Relaxed crystal structures

LiFe2F6 (P1), relaxed in r2SCAN+U:
{"group": "P1", "cell": {"a": 5.077, "b": 5.082, "c": 5.549, "alpha": 90.69, "beta": 116.52, "gamma": 119.74}, "sites": [["Li", "1a", 0, 0, 0], ["Fe", "1a", 0.3942, 0.6957, 0.0844], ["Fe", "1a", 0.4018, 0.2006, 0.5966], ["F", "1a", 0.2429, 0.2998, 0.8374], ["F", "1a", 0.2494, 0.4223, 0.2964], ["F", "1a", 0.4832, 0.055, 0.3093], ["F", "1a", 0.5409, 0.9293, 0.8406], ["F", "1a", 0.876, 0.8207, 0.2986], ["F", "1a", 0.9188, 0.608, 0.8422]]}

LiFe2F6 (I212121), relaxed in r2SCAN+U:
{"group": "I2_12_12_1", "cell": {"a": 7.097, "b": 7.533, "c": 10.283}, "sites": [["Li", "4a", 0.0849, 0, 0.25], ["Fe", "4a", 0.5039, 0, 0.25], ["Fe", "4b", 0.25, 0.2462, 0], ["F", "4c", 0, 0.25, 0.1069], ["F", "4c", 0, 0.25, 0.7032], ["F", "8d", 0.1854, 0.4516, 0.8784], ["F", "8d", 0.2109, 0.0385, 0.8685]]}

LiFe2F6 (P2), relaxed in r2SCAN+U:
{"group": "P2", "cell": {"a": 5.053, "b": 8.725, "c": 4.628, "beta": 89.76}, "sites": [["Fe", "1a", 0, 0, 0], ["Li", "1c", 0.5, 0.2045, 0], ["Fe", "1b", 0, 0.3178, 0.5], ["Fe", "1d", 0.5, 0.5147, 0.5], ["Li", "1a", 0, 0.6485, 0], ["Fe", "1d", 0.5, 0.8636, 0.5], ["F", "2e", 0.3165, 0.0168, 0.2358], ["F", "2e", 0.8304, 0.1626, 0.2288], ["F", "2e", 0.3447, 0.353, 0.2625], ["F", "2e", 0.8251, 0.5003, 0.2713], ["F", "2e", 0.3413, 0.6759, 0.2727], ["F", "2e", 0.8383, 0.8428, 0.2282]]}

LiFe2F6 (Cmmm), relaxed in r2SCAN+U:
{"group": "Cmmm", "cell": {"a": 6.596, "b": 6.581, "c": 9.435}, "sites": [["Li", "4k", 0, 0, 0.3553], ["Fe", "2a", 0, 0, 0], ["Fe", "2c", 0.5, 0, 0.5], ["Fe", "4l", 0, 0.5, 0.1748], ["F", "4g", 0.2945, 0, 0], ["F", "8o", 0.3012, 0, 0.3433], ["F", "4j", 0, 0.2098, 0.5], ["F", "8n", 0, 0.1971, 0.1532]]}

LiFe2F6 (C2/m), relaxed in r2SCAN+U:
{"group": "C2/m", "cell": {"a": 8.87, "b": 6.808, "c": 9.212, "beta": 132.52}, "sites": [["Li", "2a", 0, 0, 0], ["Li", "2d", 0, 0.5, 0.5], ["Fe", "4i", 0.0217, 0, 0.3341], ["Fe", "4i", 0.4989, 0, 0.1689], ["F", "4i", 0.2049, 0, 0.2906], ["F", "4i", 0.1974, 0, 0.6462], ["F", "4i", 0.2081, 0, 0.9757], ["F", "4g", 0, 0.3156, 0], ["F", "8j", 0.0162, 0.3081, 0.33]]}

LiFe2F5 (Cmcm), relaxed in r2SCAN+U:
{"group": "Cmcm", "cell": {"a": 4.042, "b": 10.162, "c": 9.976}, "sites": [["Li", "4c", 0, 0.1793, 0.25], ["Fe", "8f", 0, 0.1416, 0.5701], ["F", "4c", 0, 0.7546, 0.25], ["F", "8f", 0, 0.0479, 0.1165], ["F", "8f", 0, 0.3048, 0.0697]]}

LiFe2F6 (P21), relaxed in r2SCAN+U:
{"group": "P2_1", "cell": {"a": 5.618, "b": 4.684, "c": 9.318, "beta": 123.83}, "sites": [["Li", "2a", 0.7402, 0, 0.6629], ["Fe", "2a", 0.766, 0.0024, 0.0035], ["Fe", "2a", 0.738, -0.0066, 0.3394], ["F", "2a", 0.9575, 0.8141, 0.8919], ["F", "2a", 0.9268, 0.8029, 0.2437], ["F", "2a", 0.9529, 0.7845, 0.5594], ["F", "2a", 0.5572, 0.2096, 0.7619], ["F", "2a", 0.545, 0.197, 0.113], ["F", "2a", 0.561, 0.1911, 0.4316]]}
